Relaxed structures from a DFT study of these cases:
- cleavage on the (100) plane of NbAl3 (I4/mmm); D022 structure
- the (100) surface of NbAl3 (I4/mmm); D022 structure, cut between atomic planes 1.92 Å apart, with Nb and Al outermost on both sides

They can include metastable forms, forms that only their symmetry keeps from distorting, and reference structures, such as a clean host or a free molecule. Many lattices were held, and may come from another functional. Learned potentials proposed many of the starting structures, and made any amorphous part.

A slab (24 Al and 8 Nb atoms), relaxed in r2SCAN with the first 12 atoms held:
32
Lattice="3.8321 0 0 0 8.572 0 0 0 27.8" pbc="T T F"
Nb 0 0 11.998
Al 1.916 2.143 11.998
Al 0 4.286 11.998
Al 1.916 6.429 11.998
Al 1.916 0 13.914
Al 0 2.143 13.914
Nb 1.916 4.286 13.914
Al 0 6.429 13.914
Nb 0 0 15.83
Al 1.916 2.143 15.83
Al 0 4.286 15.83
Al 1.916 6.429 15.83
Al 0 2.177 6.341
Al 0 6.395 6.341
Nb 1.916 4.286 6.363
Al 1.916 2.113 8.144
Al 1.916 6.459 8.144
Nb 0 0 8.18
Al 0 4.286 8.201
Al 1.916 0 10.058
Al 0 2.137 10.072
Nb 1.916 4.286 10.118
Al 0 6.435 10.072
Al 1.916 0 17.738
Al 0 2.151 17.765
Nb 1.916 4.286 17.772
Al 0 6.421 17.765
Nb 0 0 19.633
Al 1.916 2.111 19.642
Al 1.916 6.461 19.642
Al 0 4.286 19.674
Al 1.916 0 21.454

A slab (24 Al and 8 Nb atoms), relaxed in r2SCAN with the first 8 atoms held:
32
Lattice="3.8321 0 0 0 8.572 0 0 0 25.9" pbc="T T F"
Nb 0 0 11.998
Al 1.916 2.143 11.998
Al 0 4.286 11.998
Al 1.916 6.429 11.998
Al 1.916 0 13.914
Al 0 2.143 13.914
Nb 1.916 4.286 13.914
Al 0 6.429 13.914
Al 0 2.217 6.246
Al 0 6.353 6.247
Al 1.916 0.022 6.288
Nb 1.916 4.283 6.324
Al 1.916 2.14 8.136
Al 1.916 6.435 8.128
Nb 0 0 8.184
Al 0 4.287 8.172
Al 0 2.15 10.076
Nb 1.916 4.286 10.098
Al 0 6.421 10.075
Al 1.916 8.571 10.075
Nb 0 0 15.814
Al 1.916 2.136 15.837
Al 0 4.286 15.837
Al 1.916 6.436 15.836
Al 1.916 0.001 17.74
Nb 1.916 4.288 17.728
Al 0 2.15 17.782
Al 0 6.426 17.778
Nb 0 0 19.586
Al 0 4.299 19.625
Al 1.916 2.069 19.665
Al 1.916 6.504 19.666
